Relaxed structures from a DFT study of these cases:
- N on Si's site with added H near the interface of HfO2/SiO2 on Si0.75Ge0.25(001) strained to Si
- N on Si's site near the interface of HfO2/SiO2 on Si0.75Ge0.25(001) strained to Si

They can include metastable forms and reference structures, such as a clean host or a free molecule. Learned potentials proposed many of the starting structures, and made any amorphous part.

A periodic cell (Ge22H4Hf33NO130Si99, charge -3), relaxed in r2SCAN:
289
Lattice="10.8885 0 0 0 10.8885 0 1.0626 -0.3853 38.1647" pbc="T T T"
O 2.806 2.814 0.094
O 8.278 8.175 0.135
Si 4.016 3.907 0.245
Si 9.447 9.308 0.217
Si 1.968 7.102 0.319
Si 4.04 9.433 0.325
Si 1.568 1.788 0.356
Si 7.173 7.021 0.424
Si 7.467 1.84 0.525
Si 9.106 3.602 0.529
Si 0.21 8.178 1.524
Ge 2.796 0.102 1.58
Si 5.637 2.824 1.631
Si 8.488 0.087 1.659
Si 3.039 5.55 1.663
Ge 5.56 8.216 1.662
Ge 10.927 2.787 1.794
Ge 8.263 5.43 1.762
Si 4.258 1.431 2.973
Ge 1.526 4.251 3.028
Si 9.771 6.83 2.989
Si 1.482 9.564 3.002
Ge 6.991 9.653 3.003
Si 4.301 6.846 3.144
Si 9.735 1.327 3.206
Si 6.87 4.138 3.167
Si 5.583 0.096 4.392
Si 8.301 2.747 4.436
Ge 2.889 2.776 4.404
Si 2.88 8.246 4.393
Ge 8.368 8.193 4.386
Si 0.227 -0.007 4.503
Si 0.158 5.544 4.457
Si 5.611 5.525 4.553
Si 6.949 1.404 5.79
Si 4.233 4.139 5.823
Si 9.675 4.13 5.795
Si 1.53 6.891 5.767
Si 4.25 9.616 5.785
Si 9.709 9.557 5.81
Si 1.533 1.41 5.862
Si 6.995 6.888 5.88
Ge 8.326 0.035 7.187
Si 2.946 0.1 7.208
Ge 5.588 2.746 7.186
Si 11.001 2.767 7.201
Ge 2.864 5.521 7.172
Si 8.358 5.495 7.203
Ge 11.039 8.179 7.191
Si 5.62 8.296 7.201
Si 1.487 4.129 8.538
Si 4.282 6.888 8.522
Si 9.646 1.406 8.628
Ge 6.951 4.153 8.607
Si 9.681 6.83 8.609
Ge 1.533 9.613 8.556
Si 4.268 1.424 8.656
Si 6.97 9.627 8.663
Si 2.931 2.9 9.905
Si 5.517 5.508 9.925
Si 11.054 5.468 9.942
Si 11.026 0.044 9.951
Ge 2.927 8.206 9.955
Si 8.322 8.195 9.975
Si 5.683 0.157 10.098
Ge 8.207 2.687 10.111
Si 1.613 1.419 11.133
Si 9.699 4.09 11.278
Si 1.54 6.81 11.307
Si 6.946 6.777 11.272
Si 4.374 9.551 11.295
Si 4.37 4.081 11.361
Si 9.682 9.553 11.362
Si 6.885 1.431 11.821
Ge 3.09 0.19 12.535
Ge 11.085 2.646 12.539
Si 2.986 5.517 12.612
Ge 8.215 5.309 12.672
Ge 5.681 8.15 12.748
Si 11.09 8.169 12.658
Si 8.37 -0.073 12.899
N 6.109 2.216 13.282
Si 1.735 9.563 13.831
Ge 1.623 4.05 13.862
Si 4.663 1.414 14.014
Si 9.725 6.73 13.989
Si 9.88 1.269 14.091
Si 6.872 3.687 14.07
Si 4.236 6.837 14.161
Ge 7.058 9.398 14.395
Si 2.874 2.528 15.129
Si 10.919 5.138 15.187
Si 0.727 0.172 15.259
Si 8.731 2.863 15.313
Si 5.794 5.517 15.347
Si 3.316 8.733 15.349
Si 5.11 10.393 15.399
O 1.919 1.262 15.547
Si 8.234 7.609 15.566
O 7.143 6.391 15.692
O 9.782 4.063 15.759
H 0.749 5.794 16.3
O 3.144 3.262 16.555
O 8.254 2.086 16.677
O 11.336 10.351 16.721
H 5.336 -0.101 16.822
O 5.133 5.317 16.838
O 2.515 8.637 16.82
O 8.836 7.856 17.084
Si 1.323 9.358 17.683
O 6.56 3.514 17.989
Si 2.658 3.276 18.098
Si 7.919 2.646 18.156
O 1.136 3.883 18.222
Si 5.366 4.574 18.25
O 10.132 5.824 18.173
Si 9.803 7.402 18.319
O 11.185 8.242 18.264
O 2.719 1.784 18.686
O 9.293 3.384 18.653
O 3.896 4.1 18.787
Si 10.577 4.398 18.821
O 1.989 10.17 18.916
O 7.438 1.464 19.125
O 5.985 5.499 19.43
Si 2.141 0.693 19.732
O 9.033 7.646 19.751
O 0.648 1.24 20.098
O 6.719 9.985 20.089
O 9.208 0.19 20.438
Si 7.598 0.451 20.365
O 10.796 4.642 20.39
Si 6.426 5.129 20.954
O 3.01 0.562 21.067
Si 10.4 0.97 21.189
O 7.873 4.482 21.226
Si 9.25 7.917 21.344
Hf 6.041 8.742 21.454
O 5.324 4.109 21.599
O 6.418 6.608 21.645
O 10.45 8.858 21.647
O 7.23 1.07 21.795
O 3.313 5.7 21.861
O 10.014 2.351 22.019
Hf 9.772 4.398 22.004
O 4.173 8.182 22.021
O 9.365 6.52 22.221
O 7.919 8.514 22.171
O 2.874 3.112 22.309
O 1.582 7.624 22.306
Si 3.937 4.301 22.383
O 10.918 0.179 22.505
Si 3.05 7.134 22.532
O 5.485 10.188 22.713
Hf 3.192 1.076 23.039
Hf 0.716 9.182 23.249
O 11.316 4.738 23.318
O 2.584 9.908 23.423
Hf 7.618 6.597 23.475
O 5.078 1.931 23.594
Hf 6.661 0.78 23.678
O 1.483 1.764 23.82
O 6.486 4.993 23.993
Hf 10.404 1.485 24.114
O 3.916 4.511 24.052
O 8.871 4.835 24.109
O 8.406 1.988 24.15
O 3.374 7.166 24.206
O 5.905 7.587 24.161
Hf 4.442 9.171 24.245
Hf 1.899 3.688 24.383
O 11.471 7.787 24.793
Hf 10.473 5.972 24.883
O 8.74 7.433 24.929
O 10.624 10.557 24.912
O 3.705 0.351 25.121
Hf 5.055 5.925 25.147
O 6.173 10.115 25.064
Hf 7.486 3.575 25.169
O 10.97 3.025 25.446
O 1.398 5.459 25.643
O 6.569 1.653 25.684
Hf 4.466 2.275 25.651
O 5.6 4.043 26.141
O 2.65 2.997 26.193
Hf 2.153 7.311 26.165
O 3.697 8.784 26.157
O 6.683 6.316 26.49
O 3.772 6.04 26.685
O 8.549 9.785 26.675
O 9.795 6.001 26.764
Hf 6.732 -0.204 26.904
Hf 8.285 7.614 26.91
Hf 10.483 10.388 26.948
O 1.41 0.758 27.023
O 1.259 9.109 27.015
Hf 3.028 10.523 26.996
O 7.986 3.768 27.062
O 9.883 1.425 27.227
Hf 0.901 2.704 27.338
O 4.679 0.885 27.467
O 6.463 8.835 27.726
Hf 6.48 4.932 28.033
O 9.967 7.983 28.143
O 1.923 6.905 28.232
O 7.223 1.145 28.367
O 10.343 3.916 28.383
Hf 8.831 2.498 28.521
O 2.154 3.846 28.539
O 4.844 3.742 28.665
Hf 3.37 5.476 28.66
O 8.016 6.187 28.695
Hf 9.941 5.872 28.871
O 5.211 6.42 29.02
O 2.759 9.728 28.983
Hf 0.837 8.527 29.113
O 10.6 10.334 29.055
Hf 5.523 1.898 29.292
O 0.898 1.874 29.533
O 7.253 3.488 29.548
Hf 5.737 8.356 29.535
O 5.357 10.503 29.824
O 3.677 1.52 30.043
O 11.028 6.972 30.268
O 9.239 1.89 30.433
Hf 2.327 2.995 30.37
O 7.355 8.244 30.526
O 2.898 5.155 30.57
Hf 10.867 0.505 30.738
Hf 3.545 10.368 30.653
O 9.495 4.67 30.921
O 0.951 9.379 31.042
O 4.361 8.486 31.053
O 5.811 2.514 31.384
Hf 7.88 3.251 31.52
O 1.92 0.875 31.778
O 1.025 3.714 31.825
Si 10.539 4.52 32.13
Si 7.685 8.433 32.092
O 3.471 3.397 32.246
O 7.044 4.938 32.236
Hf 11.142 7.892 32.279
O 9.851 0.103 32.443
O 2.358 7.233 32.436
O 9.148 7.879 32.36
O 7.428 9.974 32.492
Hf 2.479 5.203 32.617
Si 4.809 2.618 32.669
O 7.782 1.733 32.793
O 11.199 5.839 32.783
O 6.482 7.608 32.911
O 3.192 9.858 32.879
Si 8.38 0.272 33.086
O 4.239 1.143 33.07
O 4.702 5.966 33.109
Hf 4.027 7.974 33.106
Si 2.729 0.496 33.156
O 9.747 3.605 33.25
Si 6.351 5.956 33.245
O 5.413 3.34 34.01
O 11.166 8.739 34.088
O 1.903 0.803 34.477
O 2.418 5.215 34.59
O 8.238 0.095 34.716
O 7.164 5.858 34.661
Si 9.957 3.458 34.901
O 3.397 7.631 34.981
O 11.484 2.906 35.245
O 8.765 2.53 35.444
O 9.611 4.935 35.45
O 9.232 7.489 35.404
O 3.461 2.565 35.5
Si 5.087 2.824 35.538
Si 10.732 8.159 35.521
Si 1.933 1.978 35.603
Si 8.459 6.082 35.628
Si 2.42 6.471 35.605
Si 7.78 1.264 35.733
O 6.168 1.593 35.678
O 11.797 6.998 35.883
O 5.414 3.816 36.795
O 10.785 9.228 36.778
O 1.837 1.284 37.064
O 2.821 5.906 37.082
O 7.834 6.017 37.127
O 8.09 0.797 37.24
H 5.756 9.622 37.282
H 10.665 3.653 37.374
O 3.985 7.957 38

A periodic cell (Ge22H4Hf33NO130Si99, charge -2, net moment 1 μB), relaxed in r2SCAN:
289
Lattice="10.8885 0 0 0 10.8885 0 1.0626 -0.3853 38.1647" pbc="T T T"
O 2.808 2.814 0.093
O 8.279 8.178 0.135
Si 4.018 3.907 0.236
Si 9.447 9.31 0.21
Si 1.567 1.789 0.348
Si 1.968 7.101 0.312
Si 4.039 9.434 0.315
Si 7.174 7.022 0.414
Si 7.467 1.841 0.513
Si 9.109 3.609 0.515
Si 0.21 8.181 1.521
Ge 2.797 0.104 1.574
Si 5.638 2.824 1.629
Si 8.484 0.087 1.657
Si 3.037 5.548 1.66
Ge 5.56 8.218 1.655
Ge 10.927 2.791 1.788
Ge 8.268 5.433 1.755
Si 4.256 1.432 2.971
Ge 1.525 4.252 3.024
Si 9.77 6.835 2.988
Si 1.483 9.568 2.998
Ge 6.988 9.654 2.998
Si 4.3 6.849 3.138
Si 9.733 1.333 3.2
Si 6.874 4.142 3.161
Si 5.583 0.097 4.394
Ge 2.887 2.78 4.405
Si 8.301 2.753 4.447
Si 2.879 8.249 4.397
Ge 8.365 8.199 4.388
Si 0.223 -0.002 4.507
Si 0.16 5.547 4.457
Si 5.613 5.523 4.555
Si 6.949 1.404 5.795
Si 4.232 4.14 5.826
Si 9.678 4.136 5.8
Si 1.532 6.891 5.771
Si 4.25 9.619 5.789
Si 9.706 9.559 5.813
Si 1.532 1.414 5.864
Si 6.996 6.89 5.882
Ge 8.326 0.037 7.194
Si 2.946 0.102 7.215
Ge 5.589 2.749 7.194
Si 11.002 2.771 7.21
Ge 2.865 5.523 7.18
Si 8.357 5.496 7.212
Ge 11.039 8.182 7.196
Si 5.621 8.3 7.21
Si 1.487 4.133 8.546
Si 4.281 6.893 8.528
Si 9.644 1.411 8.636
Ge 6.951 4.155 8.614
Si 9.679 6.835 8.616
Ge 1.532 9.616 8.562
Si 4.266 1.428 8.662
Si 6.97 9.632 8.67
Si 2.93 2.903 9.914
Si 5.517 5.511 9.933
Si 11.053 5.472 9.949
Si 11.026 0.047 9.959
Ge 2.925 8.211 9.962
Si 8.321 8.199 9.984
Si 5.681 0.159 10.106
Ge 8.207 2.691 10.12
Si 1.613 1.422 11.141
Si 9.7 4.094 11.286
Si 1.539 6.813 11.314
Si 6.946 6.781 11.28
Si 4.373 9.554 11.302
Si 4.368 4.085 11.366
Si 9.682 9.556 11.37
Si 6.888 1.431 11.829
Ge 3.089 0.192 12.542
Ge 11.086 2.65 12.546
Si 2.985 5.52 12.62
Ge 8.216 5.313 12.679
Si 11.09 8.172 12.665
Ge 5.681 8.154 12.755
Si 8.372 -0.072 12.908
N 6.109 2.218 13.283
Si 1.734 9.566 13.836
Ge 1.623 4.054 13.869
Si 4.663 1.416 14.018
Si 9.725 6.734 13.996
Si 9.88 1.273 14.097
Si 6.873 3.69 14.071
Si 4.235 6.84 14.166
Ge 7.057 9.401 14.402
Si 2.874 2.53 15.133
Si 10.919 5.144 15.194
Si 0.727 0.176 15.263
Si 8.731 2.869 15.316
Si 5.794 5.518 15.348
Si 3.316 8.736 15.354
Si 5.109 10.397 15.406
O 1.919 1.265 15.552
Si 8.232 7.611 15.572
O 7.142 6.393 15.694
O 9.782 4.068 15.765
H 0.748 5.8 16.307
O 3.149 3.262 16.559
O 8.249 2.093 16.679
O 11.333 10.352 16.723
H 5.335 -0.098 16.829
O 5.135 5.313 16.838
O 2.514 8.637 16.824
O 8.831 7.856 17.092
Si 1.319 9.358 17.682
O 6.556 3.512 18.009
Si 2.66 3.281 18.099
Si 7.919 2.648 18.159
O 1.135 3.882 18.222
O 10.132 5.827 18.181
Si 5.364 4.576 18.252
Si 9.8 7.405 18.323
O 11.182 8.245 18.268
O 2.726 1.788 18.692
O 9.293 3.387 18.657
O 3.893 4.107 18.792
Si 10.578 4.399 18.82
O 1.984 10.172 18.917
O 7.452 1.458 19.125
O 5.979 5.507 19.431
Si 2.133 0.696 19.722
O 9.034 7.652 19.76
O 0.643 1.252 20.088
O 6.721 9.99 20.097
Si 7.599 0.456 20.372
O 10.798 4.639 20.392
O 9.207 0.191 20.469
Si 6.42 5.13 20.951
O 2.998 0.557 21.066
Si 10.41 0.977 21.192
O 7.868 4.484 21.227
Si 9.243 7.921 21.352
Hf 6.037 8.742 21.45
O 5.319 4.109 21.598
O 6.412 6.607 21.649
O 10.431 8.872 21.673
O 7.213 1.083 21.796
O 3.302 5.699 21.856
O 10.019 2.354 22.031
Hf 9.764 4.402 21.996
O 4.173 8.18 22.03
O 9.363 6.522 22.225
O 7.907 8.512 22.178
O 2.871 3.107 22.321
O 1.577 7.629 22.305
Si 3.931 4.303 22.378
O 10.966 0.198 22.5
Si 3.044 7.133 22.53
O 5.472 10.194 22.713
Hf 3.184 1.059 23.016
O 11.313 4.741 23.32
Hf 0.715 9.184 23.254
O 2.589 9.908 23.423
Hf 7.612 6.593 23.474
O 5.054 1.926 23.607
Hf 6.652 0.781 23.676
O 1.513 1.767 23.851
O 3.901 4.515 24.047
O 6.482 4.985 23.991
Hf 10.415 1.49 24.112
O 8.87 4.832 24.108
O 8.412 1.975 24.157
O 3.37 7.161 24.205
O 5.902 7.583 24.169
Hf 4.446 9.161 24.242
Hf 1.885 3.718 24.378
O 11.47 7.789 24.796
Hf 10.461 5.979 24.884
O 8.736 7.429 24.93
O 10.62 10.558 24.903
O 3.706 0.346 25.126
Hf 5.053 5.918 25.147
O 6.182 10.115 25.058
Hf 7.493 3.572 25.168
O 10.975 3.029 25.44
O 1.393 5.457 25.637
O 6.568 1.652 25.679
Hf 4.481 2.257 25.68
O 5.595 4.026 26.129
O 2.657 3.001 26.175
Hf 2.154 7.308 26.163
O 3.696 8.783 26.153
O 6.684 6.301 26.488
O 3.77 6.033 26.68
O 8.553 9.779 26.674
O 9.792 5.994 26.763
Hf 6.746 -0.216 26.905
Hf 8.285 7.603 26.914
Hf 10.486 10.388 26.945
O 1.414 0.756 27.01
O 1.262 9.107 27.012
Hf 3.021 10.511 27.003
O 7.986 3.762 27.061
O 9.887 1.424 27.218
Hf 0.907 2.701 27.335
O 4.667 0.89 27.46
O 6.459 8.83 27.718
Hf 6.484 4.925 28.037
O 9.966 7.974 28.142
O 1.926 6.902 28.228
O 7.222 1.143 28.358
O 10.347 3.911 28.377
Hf 8.837 2.493 28.521
O 2.164 3.836 28.529
O 4.852 3.727 28.656
Hf 3.37 5.472 28.658
O 8.015 6.183 28.694
Hf 9.941 5.865 28.877
O 5.213 6.411 29.016
O 2.76 9.727 28.981
O 10.602 10.33 29.047
Hf 0.835 8.521 29.112
Hf 5.532 1.895 29.307
O 0.902 1.868 29.523
O 7.259 3.481 29.549
Hf 5.737 8.35 29.535
O 5.359 10.5 29.815
O 3.682 1.517 30.044
O 11.032 6.965 30.265
O 9.244 1.886 30.43
Hf 2.327 2.989 30.368
O 7.358 8.241 30.52
O 2.897 5.148 30.563
Hf 10.87 0.499 30.735
Hf 3.549 10.366 30.652
O 9.501 4.671 30.91
O 4.364 8.483 31.047
O 0.95 9.375 31.037
O 5.815 2.509 31.384
Hf 7.888 3.249 31.524
O 1.921 0.873 31.772
O 1.026 3.71 31.82
Si 10.542 4.52 32.123
Si 7.686 8.428 32.087
O 3.473 3.394 32.24
O 7.044 4.934 32.231
Hf 11.144 7.889 32.278
O 9.853 0.096 32.436
O 2.362 7.23 32.43
O 9.15 7.874 32.354
O 7.429 9.969 32.485
Hf 2.483 5.2 32.616
Si 4.81 2.614 32.666
O 7.784 1.727 32.789
O 11.202 5.836 32.778
O 6.481 7.603 32.903
O 3.192 9.854 32.87
Si 8.382 0.266 33.081
O 4.24 1.139 33.065
O 4.701 5.961 33.104
Hf 4.029 7.971 33.105
Si 2.73 0.492 33.151
O 9.741 3.605 33.237
Si 6.35 5.952 33.239
O 5.415 3.337 34.005
O 11.169 8.737 34.084
O 1.904 0.8 34.473
O 2.415 5.213 34.587
O 8.24 0.091 34.71
O 7.165 5.856 34.655
Si 9.956 3.457 34.89
O 3.397 7.628 34.977
O 11.482 2.904 35.232
O 8.764 2.529 35.434
O 9.612 4.934 35.439
O 9.234 7.488 35.4
O 3.461 2.564 35.495
Si 5.087 2.821 35.533
Si 10.734 8.159 35.517
Si 1.931 1.979 35.595
Si 8.461 6.081 35.62
Si 2.419 6.469 35.601
Si 7.78 1.262 35.723
O 6.167 1.59 35.674
O 11.798 7 35.885
O 5.415 3.815 36.789
O 10.785 9.231 36.773
O 1.833 1.29 37.059
O 2.822 5.902 37.078
O 7.838 6.015 37.12
O 8.093 0.799 37.231
H 5.753 9.624 37.272
H 10.666 3.654 37.358
O 3.985 7.956 37.995

A periodic cell (Ge22H4Hf33NO130Si99, charge -1), relaxed in r2SCAN:
289
Lattice="10.8885 0 0 0 10.8885 0 1.0626 -0.3853 38.1647" pbc="T T T"
O 2.797 2.728 0.073
O 8.265 8.103 0.124
Si 4.003 3.821 0.245
Si 9.432 9.236 0.221
Si 1.546 1.715 0.335
Si 1.947 7.02 0.31
Si 4.012 9.356 0.299
Si 7.158 6.95 0.413
Si 7.448 1.767 0.504
Si 9.082 3.537 0.504
Si 0.188 8.092 1.52
Ge 2.765 0.019 1.558
Si 8.454 0.012 1.648
Si 5.616 2.722 1.634
Ge 5.533 8.142 1.639
Si 3.015 5.463 1.652
Ge 10.901 2.716 1.77
Ge 8.241 5.354 1.752
Si 4.223 1.327 2.97
Ge 1.5 4.169 3.011
Si 9.746 6.75 2.987
Si 1.46 9.481 2.988
Ge 6.959 9.574 2.985
Si 4.28 6.764 3.121
Si 9.705 1.257 3.183
Si 6.852 4.049 3.152
Si 5.542 -0.017 4.398
Ge 2.854 2.689 4.387
Si 8.281 2.67 4.443
Ge 8.334 8.121 4.371
Si 2.85 8.15 4.381
Si 5.583 5.426 4.532
Si 0.142 5.46 4.452
Si 0.186 10.8 4.481
Si 1.494 1.321 5.832
Si 6.903 1.321 5.764
Si 4.186 4.061 5.804
Si 9.67 4.053 5.798
Si 1.505 6.81 5.773
Si 6.974 6.786 5.844
Si 4.219 9.475 5.798
Si 9.672 9.483 5.795
Si 2.887 -0.015 7.162
Ge 8.266 -0.05 7.156
Ge 5.548 2.677 7.157
Si 10.988 2.676 7.207
Ge 2.826 5.425 7.186
Si 8.361 5.446 7.184
Si 5.576 8.105 7.217
Ge 11.006 8.108 7.183
Ge 6.947 4.095 8.534
Si 4.213 1.31 8.567
Si 9.586 1.331 8.586
Si 1.451 4.058 8.571
Si 4.243 6.705 8.619
Si 9.672 6.771 8.629
Ge 1.498 9.525 8.56
Si 6.937 9.465 8.584
Si 5.608 -0.024 9.917
Si 10.929 -0.044 9.906
Si 2.871 2.728 9.882
Ge 8.194 2.68 10.037
Si 5.579 5.328 10.028
Si 11.018 5.4 9.989
Ge 2.888 8.114 9.969
Si 8.288 8.13 9.983
Si 1.455 1.352 11.095
Si 9.585 4.101 11.333
Si 6.936 6.741 11.332
Si 4.296 9.523 11.276
Si 4.382 3.754 11.413
Si 1.552 6.713 11.355
Si 9.581 9.561 11.375
Si 6.626 1.451 11.455
N 5.21 2.318 12.164
Ge 2.888 0.106 12.464
Ge 11.021 2.672 12.524
Si 3.086 5.427 12.709
Si 11.024 8.134 12.678
Ge 5.672 8.195 12.732
Si 8.226 0.128 12.81
Ge 8.183 5.358 12.827
Si 4.42 1.573 13.655
Si 1.597 9.564 13.822
Ge 1.514 4.116 13.859
Si 9.754 1.404 14.101
Si 9.654 6.821 14.082
Si 4.288 6.902 14.199
Si 6.837 3.974 14.349
Ge 7.042 9.577 14.315
Si 2.765 2.579 15.058
Si 5.052 10.629 15.132
Si 0.62 0.225 15.232
Si 10.919 5.261 15.246
Si 3.298 8.856 15.254
Si 8.72 3.072 15.393
O 1.84 1.297 15.503
Si 5.92 5.794 15.508
Si 8.245 7.903 15.64
O 9.917 4.118 15.916
O 7 6.929 16.009
H 0.866 5.919 16.279
H 5.208 0.289 16.515
O 3.139 3.282 16.491
O 8.287 2.198 16.729
O 11.306 10.399 16.715
O 2.579 8.781 16.774
O 5.121 5.484 16.915
O 8.969 8.145 17.113
Si 1.364 9.441 17.637
Si 2.647 3.367 18.027
O 6.539 3.602 18.045
Si 7.918 2.761 18.185
O 1.128 3.985 18.185
O 10.118 5.958 18.159
Si 5.345 4.67 18.267
Si 9.873 7.552 18.322
O 11.304 8.302 18.306
O 2.704 1.887 18.659
O 9.271 3.525 18.714
O 3.867 4.176 18.76
Si 10.575 4.521 18.775
O 2.018 10.26 18.88
O 7.482 1.574 19.178
O 5.946 5.58 19.475
Si 2.117 0.784 19.657
O 9.105 7.783 19.776
O 0.62 1.313 20.043
O 6.713 10.107 20.147
Si 7.581 0.58 20.423
O 10.816 4.76 20.36
O 9.177 0.281 20.603
O 2.988 0.639 21.015
Si 6.409 5.194 20.97
Si 10.445 1.06 21.202
O 7.864 4.563 21.258
Si 9.245 8.01 21.372
Hf 6.035 8.816 21.45
O 5.318 4.156 21.619
O 6.398 6.669 21.677
O 7.13 1.223 21.83
O 3.291 5.777 21.824
O 10.387 8.988 21.785
Hf 9.777 4.493 21.942
O 10.072 2.438 22.057
O 4.185 8.252 22.058
O 9.371 6.598 22.229
O 7.887 8.57 22.189
O 2.867 3.169 22.335
O 1.583 7.718 22.311
Si 3.917 4.382 22.355
O 11.112 0.312 22.484
Si 3.046 7.203 22.529
O 5.445 10.279 22.734
Hf 3.17 1.059 22.928
O 11.321 4.829 23.302
Hf 0.732 9.259 23.289
O 2.628 9.981 23.439
Hf 7.613 6.634 23.469
Hf 6.608 0.859 23.699
O 4.924 1.961 23.741
O 1.625 1.832 23.906
O 3.867 4.615 24.014
O 6.497 5.016 23.986
Hf 10.466 1.562 24.098
O 8.888 4.877 24.106
O 8.44 1.993 24.176
O 3.373 7.22 24.207
O 5.913 7.619 24.206
Hf 1.874 3.845 24.334
Hf 4.475 9.201 24.276
O 11.489 7.845 24.82
Hf 10.451 6.047 24.882
O 8.748 7.459 24.939
O 10.659 10.622 24.883
Hf 5.069 5.936 25.145
O 6.246 10.153 25.056
O 3.743 0.346 25.233
Hf 7.537 3.619 25.169
O 11.02 3.085 25.416
O 1.399 5.493 25.626
O 6.604 1.68 25.708
Hf 4.564 2.205 25.879
O 2.741 3.024 26.063
O 5.615 4.02 26.094
Hf 2.18 7.327 26.168
O 3.738 8.781 26.186
O 6.717 6.282 26.492
O 3.78 6.03 26.667
O 8.628 9.772 26.679
O 9.806 6.001 26.76
Hf 6.845 -0.239 26.917
Hf 8.318 7.587 26.934
Hf 10.547 10.43 26.938
O 1.477 0.781 27.006
O 1.301 9.126 27.028
O 8.017 3.762 27.069
Hf 3.045 10.48 27.063
O 9.942 1.459 27.195
Hf 0.954 2.719 27.308
O 4.713 0.9 27.518
O 6.511 8.826 27.72
Hf 6.523 4.914 28.047
O 1.962 6.908 28.229
O 9.988 7.942 28.18
O 7.284 1.134 28.355
O 10.406 3.917 28.359
Hf 8.893 2.499 28.539
O 2.25 3.79 28.476
O 4.915 3.672 28.611
Hf 3.392 5.469 28.648
O 8.038 6.169 28.706
Hf 9.968 5.855 28.906
O 5.234 6.389 29.007
O 2.785 9.722 29.032
O 10.633 10.334 29.024
Hf 0.844 8.511 29.137
Hf 5.607 1.881 29.361
O 0.927 1.866 29.503
Hf 5.767 8.328 29.543
O 7.305 3.464 29.562
O 5.422 10.489 29.825
O 3.734 1.509 30.049
O 11.079 6.931 30.271
O 9.285 1.878 30.433
Hf 2.358 2.966 30.354
O 2.91 5.109 30.535
O 7.379 8.187 30.523
Hf 10.902 0.485 30.739
Hf 3.621 10.365 30.682
O 9.534 4.662 30.892
O 0.909 9.356 31.047
O 4.41 8.47 31.051
O 5.847 2.504 31.398
Hf 7.928 3.237 31.554
O 1.946 0.848 31.75
O 1.05 3.683 31.805
Si 10.569 4.496 32.112
Si 7.704 8.388 32.093
O 3.494 3.372 32.225
O 7.063 4.92 32.223
Hf 11.156 7.863 32.304
O 9.876 0.081 32.427
O 2.383 7.208 32.415
O 9.164 7.825 32.355
O 7.458 9.938 32.457
Hf 2.506 5.177 32.611
Si 4.824 2.594 32.672
O 7.799 1.69 32.774
O 11.226 5.806 32.779
O 6.492 7.579 32.912
O 3.202 9.828 32.859
O 4.253 1.105 33.029
Si 8.402 0.232 33.071
Si 2.738 0.467 33.143
O 4.711 5.934 33.085
Hf 4.041 7.942 33.124
O 9.742 3.574 33.205
Si 6.36 5.925 33.239
O 5.419 3.31 34.011
O 11.168 8.709 34.097
O 1.9 0.767 34.451
O 2.429 5.169 34.569
O 8.248 0.044 34.692
O 7.16 5.816 34.654
Si 9.954 3.413 34.873
O 3.399 7.577 34.974
O 11.482 2.866 35.204
O 8.758 2.483 35.399
O 9.612 4.892 35.41
O 9.23 7.443 35.392
O 3.46 2.516 35.473
Si 5.087 2.771 35.537
Si 10.729 8.112 35.527
O 6.165 1.535 35.644
Si 1.926 1.939 35.585
Si 8.46 6.035 35.619
Si 2.417 6.415 35.601
Si 7.779 1.214 35.707
O 11.796 6.945 35.861
O 5.415 3.747 36.8
O 10.783 9.17 36.786
O 1.818 1.237 37.036
O 2.806 5.827 37.066
O 7.837 5.945 37.111
O 8.088 0.745 37.207
H 10.626 3.577 37.34
H 5.722 9.545 37.253
O 3.958 7.875 37.982
